Relaxed point defects in TaAsO5 (C2)

Each is one defect in a periodic cell, named by the atoms that it adds and removes. Nearby atoms may have rearranged, and its site needn't be the most stable one. Unless it was free, the lattice is the bulk crystal's, which may come from another functional.

One O vacancy (As12O59Ta12), relaxed in r2SCAN:
83
Lattice="4.9818 2.6293 -8.417 -9.5263 5.2586 -0.0353 19.0525 5.2586 0.0706" pbc="T T T"
O 4.981 3.155 -8.386
O 9.726 5.784 -8.379
O 4.962 8.405 -8.396
O 9.728 11.041 -8.391
O 2.694 6.783 -8.052
O 7.481 4.134 -7.999
O 12.257 6.773 -8.003
O 7.476 9.368 -8.004
O 17.037 9.393 -8.024
O 12.259 12.026 -8.004
Ta -2.927 7.773 -7.641
Ta 1.812 5.244 -7.379
Ta 11.282 5.27 -7.397
Ta 6.459 7.812 -7.363
Ta 16.039 7.892 -7.408
Ta 11.264 10.52 -7.399
O 0.706 8.931 -6.731
O 10.262 8.93 -6.672
O 19.769 8.924 -6.658
O 5.476 6.313 -6.635
O 14.985 6.345 -6.646
O 15 11.693 -6.589
O 3.287 4.821 -6.2
O 12.788 4.74 -6.123
O 8.03 7.363 -6.131
O 17.535 7.379 -6.103
O -1.585 7.463 -6.146
O 12.809 10.034 -6.138
As 4.986 4.869 -5.815
As 14.377 5.085 -5.757
O 0.925 6.319 -5.83
O 10.562 6.334 -5.757
As 0.043 7.727 -5.81
As 9.616 7.705 -5.756
O 5.81 8.987 -5.78
O 15.367 9.048 -5.781
O 10.545 11.592 -5.765
As 19.126 7.706 -5.735
As 14.386 10.387 -5.743
O 0.093 3.14 -4.212
O 4.816 5.729 -4.21
O -4.688 5.793 -4.211
O 0.081 8.403 -4.214
O 9.628 8.403 -4.166
O 14.398 5.738 -4.147
As 0.115 2.449 -2.62
O 3.964 3.674 -2.581
As 14.448 4.965 -2.597
As -4.649 5.064 -2.633
As 4.874 5.083 -2.634
O -0.832 6.338 -2.625
O 8.705 6.347 -2.583
As 0.113 7.708 -2.619
As 9.676 7.703 -2.575
O 3.954 8.886 -2.621
O 13.504 8.918 -2.612
O 18.232 6.329 -2.544
O 1.705 2.108 -2.253
O -3.05 4.754 -2.291
O 1.703 7.369 -2.26
O 6.518 9.935 -2.26
O 6.469 4.746 -2.243
O 11.267 7.336 -2.248
O -0.522 3.672 -1.697
O 9.009 3.677 -1.664
O 13.831 6.207 -1.657
O -5.313 6.253 -1.684
O 4.23 6.262 -1.654
O 9.066 8.929 -1.635
Ta 3.214 2.645 -0.977
Ta -1.558 5.265 -0.99
Ta 7.964 5.27 -0.971
Ta 12.865 7.765 -1.005
Ta 17.505 5.258 -0.915
Ta 3.187 7.822 -0.932
O 11.794 9.368 -0.473
O 2.214 4.117 -0.363
O -2.537 6.777 -0.393
O 6.981 6.768 -0.356
O 11.75 4.125 -0.335
O 16.523 6.755 -0.32
O -4.762 3.12 -0.046
O 9.512 5.798 0.032
